Relaxed structures from a DFT study of Ti(N(CH3)2)2 adsorbed on Al-terminated Al3Ti(110)

They can include metastable forms and reference structures, such as a clean host or a free molecule. Learned potentials proposed many of the starting structures, and made any amorphous part.

A slab (Al66C4H12N2Ti19, net moment 0.4 μB), relaxed in rev-vdW-DF2 with the first 48 atoms held:
103
Lattice="10.842 0 0 -2.7105 12.9145 0 0 0 25" pbc="T T F"
Al 1.355 2.152 6
Al 4.066 2.152 6
Al 6.776 2.152 6
Al 9.487 2.152 6
Al -1.355 6.457 6
Al 1.355 6.457 6
Al 4.066 6.457 6
Al 6.776 6.457 6
Al -1.355 10.762 6
Al 1.355 10.762 6
Al 4.066 10.762 6
Al 6.776 10.762 6
Al 0 0 7.355
Ti 2.711 0 7.355
Al 5.421 0 7.355
Ti 8.132 0 7.355
Ti 0 4.305 7.355
Al 2.71 4.305 7.355
Ti 5.421 4.305 7.355
Al 8.132 4.305 7.355
Al 0 8.61 7.355
Ti 2.711 8.61 7.355
Al 5.421 8.61 7.355
Ti 8.131 8.61 7.355
Al 1.355 2.152 8.71
Al 4.066 2.152 8.71
Al 6.776 2.152 8.71
Al 9.487 2.152 8.71
Al -1.355 6.457 8.71
Al 1.355 6.457 8.71
Al 4.066 6.457 8.71
Al 6.776 6.457 8.71
Al -1.355 10.762 8.71
Al 1.355 10.762 8.71
Al 4.066 10.762 8.71
Al 6.776 10.762 8.71
Ti 0 0 10.066
Al 2.711 0 10.066
Ti 5.421 0 10.066
Al 8.132 0 10.066
Al 0 4.305 10.066
Ti 2.71 4.305 10.066
Al 5.421 4.305 10.066
Ti 8.132 4.305 10.066
Ti 0 8.61 10.066
Al 2.711 8.61 10.066
Ti 5.421 8.61 10.066
Al 8.131 8.61 10.066
Al 1.354 2.151 11.409
Al 4.065 2.152 11.408
Al 6.777 2.155 11.41
Al 9.487 2.152 11.418
Al 9.486 6.443 11.416
Al 1.36 6.451 11.388
Al 4.062 6.453 11.398
Al 6.772 6.453 11.396
Al -1.351 10.766 11.396
Al 1.358 10.767 11.398
Al 4.06 10.768 11.388
Al 6.776 10.776 11.416
Ti 8.131 8.61 12.726
Ti 0.008 4.316 12.794
Ti 5.423 4.314 12.782
Ti 2.71 8.61 12.778
Ti -0.004 12.905 12.782
Ti 5.411 12.903 12.794
Al 5.411 0.02 12.948
Al 2.719 4.285 12.948
Al 0.009 8.566 12.925
Al 5.411 8.653 12.925
Al 8.138 4.34 12.993
Al 8.124 12.88 12.993
Al 1.398 6.432 14.021
Al 4.066 6.457 14.046
Al 6.743 6.471 14.04
Al -1.324 10.748 14.04
Al 1.354 10.762 14.046
Al 4.021 10.787 14.021
Al 1.348 2.153 14.062
Al 4.065 2.152 14.067
Al 6.781 2.152 14.062
Al 9.486 2.152 14.072
Al -1.308 6.444 14.193
Al 6.727 10.775 14.193
Ti 8.131 8.61 15.341
N 9.212 7.014 16.112
N 7.048 10.205 16.112
H 6.124 8.282 16.298
H -0.706 8.937 16.298
H 8.07 5.276 16.464
H 8.189 11.944 16.464
H 0.391 7.597 16.591
H 5.027 9.623 16.591
C -0.66 7.906 16.753
C 6.078 9.313 16.753
C 8.821 5.895 16.978
C 7.439 11.324 16.978
H 9.69 5.256 17.221
H 6.57 11.963 17.221
H -0.852 8.005 17.835
H 6.271 9.214 17.835
H 8.383 6.261 17.925
H 7.877 10.959 17.925

A slab (Al66C4H12N2Ti19, net moment 0.6 μB), relaxed in rev-vdW-DF2 with the first 48 atoms held:
103
Lattice="10.842 0 0 -2.7105 12.9145 0 0 0 25" pbc="T T F"
Al 1.355 2.152 6
Al 4.066 2.152 6
Al 6.776 2.152 6
Al 9.487 2.152 6
Al -1.355 6.457 6
Al 1.355 6.457 6
Al 4.066 6.457 6
Al 6.776 6.457 6
Al -1.355 10.762 6
Al 1.355 10.762 6
Al 4.066 10.762 6
Al 6.776 10.762 6
Al 0 0 7.355
Ti 2.711 0 7.355
Al 5.421 0 7.355
Ti 8.132 0 7.355
Ti 0 4.305 7.355
Al 2.71 4.305 7.355
Ti 5.421 4.305 7.355
Al 8.132 4.305 7.355
Al 0 8.61 7.355
Ti 2.711 8.61 7.355
Al 5.421 8.61 7.355
Ti 8.131 8.61 7.355
Al 1.355 2.152 8.71
Al 4.066 2.152 8.71
Al 6.776 2.152 8.71
Al 9.487 2.152 8.71
Al -1.355 6.457 8.71
Al 1.355 6.457 8.71
Al 4.066 6.457 8.71
Al 6.776 6.457 8.71
Al -1.355 10.762 8.71
Al 1.355 10.762 8.71
Al 4.066 10.762 8.71
Al 6.776 10.762 8.71
Ti 0 0 10.066
Al 2.711 0 10.066
Ti 5.421 0 10.066
Al 8.132 0 10.066
Al 0 4.305 10.066
Ti 2.71 4.305 10.066
Al 5.421 4.305 10.066
Ti 8.132 4.305 10.066
Ti 0 8.61 10.066
Al 2.711 8.61 10.066
Ti 5.421 8.61 10.066
Al 8.131 8.61 10.066
Al 6.773 2.145 11.413
Al 1.358 2.16 11.413
Al 4.066 2.152 11.407
Al 9.487 2.152 11.413
Al 1.352 6.445 11.421
Al 9.48 6.45 11.379
Al 4.071 6.456 11.397
Al 6.779 6.452 11.396
Al -1.358 10.767 11.396
Al 1.35 10.763 11.397
Al 4.069 10.774 11.421
Al 6.783 10.77 11.379
Ti 2.71 8.61 12.727
Ti -0.012 4.319 12.795
Ti 5.414 4.312 12.781
Ti 8.131 8.61 12.774
Ti 0.007 12.907 12.781
Ti 5.432 12.901 12.795
Al 0.016 0.028 12.948
Al 8.115 4.277 12.948
Al -0.006 8.556 12.923
Al 5.427 8.663 12.924
Al 2.701 4.341 13.001
Al 2.72 12.878 13.001
Al 9.431 6.429 14.005
Al 4.091 6.48 14.042
Al 6.769 6.46 14.042
Al 1.33 10.74 14.042
Al -1.348 10.759 14.042
Al 6.832 10.79 14.006
Al 6.773 2.141 14.07
Al 1.359 2.164 14.07
Al 4.066 2.152 14.057
Al 9.487 2.152 14.069
Al 1.293 6.432 14.216
Al 4.128 10.787 14.215
Ti 2.711 8.61 15.33
N 1.505 7.082 16.12
H -0.102 8.485 16.133
H 5.515 8.729 16.136
N 3.915 10.139 16.12
H 2.937 5.566 16.54
H 2.484 11.656 16.539
C 0.323 7.689 16.765
C 5.095 9.531 16.765
H -0.47 6.934 16.932
H 5.892 10.283 16.926
C 2.076 6.058 17.017
C 3.346 11.165 17.015
H 4.101 11.94 17.246
H 1.322 5.284 17.251
H 0.588 8.119 17.749
H 4.83 9.107 17.752
H 2.412 6.505 17.971
H 3.012 10.721 17.971

A slab (Al66C4H12N2Ti19, net moment 0.6 μB), relaxed in rev-vdW-DF2 with the first 48 atoms held:
103
Lattice="10.842 0 0 -2.7105 12.9145 0 0 0 25" pbc="T T F"
Al 1.355 2.152 6
Al 4.066 2.152 6
Al 6.776 2.152 6
Al 9.487 2.152 6
Al -1.355 6.457 6
Al 1.355 6.457 6
Al 4.066 6.457 6
Al 6.776 6.457 6
Al -1.355 10.762 6
Al 1.355 10.762 6
Al 4.066 10.762 6
Al 6.776 10.762 6
Al 0 0 7.355
Ti 2.711 0 7.355
Al 5.421 0 7.355
Ti 8.132 0 7.355
Ti 0 4.305 7.355
Al 2.71 4.305 7.355
Ti 5.421 4.305 7.355
Al 8.132 4.305 7.355
Al 0 8.61 7.355
Ti 2.711 8.61 7.355
Al 5.421 8.61 7.355
Ti 8.131 8.61 7.355
Al 1.355 2.152 8.71
Al 4.066 2.152 8.71
Al 6.776 2.152 8.71
Al 9.487 2.152 8.71
Al -1.355 6.457 8.71
Al 1.355 6.457 8.71
Al 4.066 6.457 8.71
Al 6.776 6.457 8.71
Al -1.355 10.762 8.71
Al 1.355 10.762 8.71
Al 4.066 10.762 8.71
Al 6.776 10.762 8.71
Ti 0 0 10.066
Al 2.711 0 10.066
Ti 5.421 0 10.066
Al 8.132 0 10.066
Al 0 4.305 10.066
Ti 2.71 4.305 10.066
Al 5.421 4.305 10.066
Ti 8.132 4.305 10.066
Ti 0 8.61 10.066
Al 2.711 8.61 10.066
Ti 5.421 8.61 10.066
Al 8.131 8.61 10.066
Al 6.773 2.147 11.409
Al 1.355 2.156 11.413
Al 4.064 2.152 11.407
Al 9.487 2.152 11.412
Al 1.355 6.447 11.423
Al 6.784 6.45 11.397
Al 4.073 6.453 11.399
Al 9.486 6.454 11.374
Al -1.354 10.765 11.4
Al 1.359 10.763 11.439
Al 4.071 10.773 11.399
Al 6.784 10.771 11.396
Ti 2.734 8.595 12.718
Ti -0.009 4.319 12.791
Ti 5.416 4.31 12.781
Ti 8.137 8.611 12.777
Ti 0.004 12.907 12.79
Ti 5.422 12.904 12.796
Al 8.119 4.276 12.944
Al 0.015 8.579 12.944
Al 5.442 8.626 12.917
Al 0.007 0.015 12.955
Al 2.702 4.342 13.004
Al 2.707 12.9 12.977
Al 9.436 6.433 13.993
Al 4.097 6.47 14.048
Al 6.776 6.451 14.042
Al 6.798 10.773 14.037
Al 6.769 2.145 14.066
Al 1.356 2.166 14.068
Al 4.062 2.151 14.058
Al 9.487 2.156 14.068
Al -1.354 10.761 14.052
Al 1.35 10.765 14.139
Al 4.089 10.767 14.077
Al 1.299 6.436 14.226
Ti 2.72 8.594 15.402
N 1.452 7.064 16.131
H -0.21 8.399 16.133
H 6.025 8.582 16.15
H 2.947 5.615 16.57
N 4.076 9.188 16.618
C 0.24 7.616 16.763
H -0.521 6.826 16.919
C 5.48 9.11 16.945
C 2.058 6.067 17.034
H 5.93 10.117 17.07
H 1.337 5.258 17.259
H 2.211 9.908 17.346
C 3.284 9.863 17.642
H 0.476 8.049 17.753
H 3.597 10.915 17.784
H 5.627 8.562 17.896
H 2.363 6.531 17.99
H 3.343 9.339 18.615

A slab (Al66C4H12N2Ti19), relaxed in rev-vdW-DF2 with the first 48 atoms held:
103
Lattice="10.842 0 0 -2.7105 12.9145 0 0 0 25" pbc="T T F"
Al 1.355 2.152 6
Al 4.066 2.152 6
Al 6.776 2.152 6
Al 9.487 2.152 6
Al -1.355 6.457 6
Al 1.355 6.457 6
Al 4.066 6.457 6
Al 6.776 6.457 6
Al -1.355 10.762 6
Al 1.355 10.762 6
Al 4.066 10.762 6
Al 6.776 10.762 6
Al 0 0 7.355
Ti 2.711 0 7.355
Al 5.421 0 7.355
Ti 8.132 0 7.355
Ti 0 4.305 7.355
Al 2.71 4.305 7.355
Ti 5.421 4.305 7.355
Al 8.132 4.305 7.355
Al 0 8.61 7.355
Ti 2.711 8.61 7.355
Al 5.421 8.61 7.355
Ti 8.131 8.61 7.355
Al 1.355 2.152 8.71
Al 4.066 2.152 8.71
Al 6.776 2.152 8.71
Al 9.487 2.152 8.71
Al -1.355 6.457 8.71
Al 1.355 6.457 8.71
Al 4.066 6.457 8.71
Al 6.776 6.457 8.71
Al -1.355 10.762 8.71
Al 1.355 10.762 8.71
Al 4.066 10.762 8.71
Al 6.776 10.762 8.71
Ti 0 0 10.066
Al 2.711 0 10.066
Ti 5.421 0 10.066
Al 8.132 0 10.066
Al 0 4.305 10.066
Ti 2.71 4.305 10.066
Al 5.421 4.305 10.066
Ti 8.132 4.305 10.066
Ti 0 8.61 10.066
Al 2.711 8.61 10.066
Ti 5.421 8.61 10.066
Al 8.131 8.61 10.066
Al 1.356 2.172 11.435
Al 4.068 2.15 11.384
Al 6.772 2.155 11.391
Al 9.472 2.172 11.406
Al -1.355 6.457 11.406
Al 1.353 6.456 11.415
Al 4.066 6.458 11.414
Al 6.779 6.459 11.415
Al -1.341 10.743 11.406
Al 6.775 10.743 11.437
Al 1.359 10.76 11.392
Al 4.063 10.764 11.382
Al -0.001 0.001 12.739
Ti 2.707 0.011 12.779
Ti -0.002 4.304 12.775
Ti 5.424 4.307 12.779
Ti 2.708 8.608 12.779
Ti 8.133 8.611 12.776
Ti 5.423 12.904 12.778
Al 5.421 0 12.938
Al 2.703 4.302 12.997
Al 8.14 4.304 12.974
Al -0.008 8.611 12.974
Al 5.429 8.614 12.998
Al 4.093 2.155 14.005
Al 6.778 2.16 14.029
Al 1.352 10.754 14.03
Al 4.038 10.759 14.002
Al 9.496 2.1 14.057
Al -1.355 6.458 14.059
Al 1.353 6.452 14.07
Al 4.066 6.457 14.069
Al 6.779 6.464 14.07
Al -1.366 10.815 14.056
Al 1.379 2.148 14.243
Al 6.752 10.77 14.254
Ti 0.004 0.009 15.341
N 1.154 1.552 16.183
N 6.963 11.386 16.179
H 5.315 12.734 16.228
H 2.727 0.116 16.272
H -0.25 3.107 16.53
H 8.425 9.891 16.564
C 2.308 0.938 16.872
C 5.798 11.98 16.866
H 3.116 1.68 17.031
C 0.559 2.581 17.055
C 7.607 10.412 17.081
H 5.044 11.204 17.106
H 1.322 3.327 17.349
H 6.874 9.655 17.417
H 6.099 12.456 17.82
H 2.013 0.547 17.865
H 0.15 2.138 17.983
H 8.016 10.903 17.986

A slab (Al66C4H12N2Ti19), relaxed in rev-vdW-DF2 with the first 48 atoms held:
103
Lattice="10.842 0 0 -2.7105 12.9145 0 0 0 25" pbc="T T F"
Al 1.355 2.152 6
Al 4.066 2.152 6
Al 6.776 2.152 6
Al 9.487 2.152 6
Al -1.355 6.457 6
Al 1.355 6.457 6
Al 4.066 6.457 6
Al 6.776 6.457 6
Al -1.355 10.762 6
Al 1.355 10.762 6
Al 4.066 10.762 6
Al 6.776 10.762 6
Al 0 0 7.355
Ti 2.711 0 7.355
Al 5.421 0 7.355
Ti 8.132 0 7.355
Ti 0 4.305 7.355
Al 2.71 4.305 7.355
Ti 5.421 4.305 7.355
Al 8.132 4.305 7.355
Al 0 8.61 7.355
Ti 2.711 8.61 7.355
Al 5.421 8.61 7.355
Ti 8.131 8.61 7.355
Al 1.355 2.152 8.71
Al 4.066 2.152 8.71
Al 6.776 2.152 8.71
Al 9.487 2.152 8.71
Al -1.355 6.457 8.71
Al 1.355 6.457 8.71
Al 4.066 6.457 8.71
Al 6.776 6.457 8.71
Al -1.355 10.762 8.71
Al 1.355 10.762 8.71
Al 4.066 10.762 8.71
Al 6.776 10.762 8.71
Ti 0 0 10.066
Al 2.711 0 10.066
Ti 5.421 0 10.066
Al 8.132 0 10.066
Al 0 4.305 10.066
Ti 2.71 4.305 10.066
Al 5.421 4.305 10.066
Ti 8.132 4.305 10.066
Ti 0 8.61 10.066
Al 2.711 8.61 10.066
Ti 5.421 8.61 10.066
Al 8.131 8.61 10.066
Al 1.355 2.133 11.431
Al 4.081 2.133 11.401
Al 6.782 2.15 11.391
Al 9.486 2.156 11.395
Al 1.34 6.476 11.401
Al 4.067 6.476 11.43
Al 6.778 6.454 11.395
Al 9.482 6.46 11.391
Al -1.353 10.764 11.413
Al 1.356 10.762 11.406
Al 4.064 10.76 11.413
Al 6.777 10.762 11.413
Al 2.711 4.304 12.738
Ti 2.714 0.002 12.774
Ti 0.006 4.295 12.784
Ti 5.417 4.314 12.785
Ti 2.709 8.608 12.774
Ti 8.133 8.611 12.78
Ti 5.421 12.913 12.78
Al 8.132 4.305 12.936
Al 0.008 0.004 12.996
Al 5.417 -0.001 12.971
Al 0.006 8.611 12.972
Al 5.415 8.605 12.995
Al 6.78 2.145 14.03
Al 4.066 2.187 14.046
Al 9.469 2.157 14.026
Al 1.358 6.423 14.046
Al -1.356 6.464 14.03
Al 6.797 6.453 14.027
Al -1.352 10.768 14.068
Al 1.356 10.762 14.058
Al 4.064 10.756 14.068
Al 6.777 10.762 14.069
Al 1.342 2.158 14.227
Al 4.082 6.45 14.226
Ti 2.711 4.307 15.338
N 1.686 2.704 16.167
N 3.738 5.904 16.169
H 4.597 3.955 16.396
H 0.819 4.648 16.385
H 2.813 0.952 16.472
H 2.624 7.667 16.465
H -0.297 3.347 16.714
H 5.719 5.252 16.718
C 0.768 3.617 16.848
C 4.652 4.989 16.853
C 2.119 1.598 17.029
C 3.312 7.016 17.025
H 1.258 0.984 17.35
H 4.177 7.624 17.346
H 2.632 1.972 17.935
H 1.003 3.706 17.922
H 4.418 4.906 17.928
H 2.794 6.65 17.931
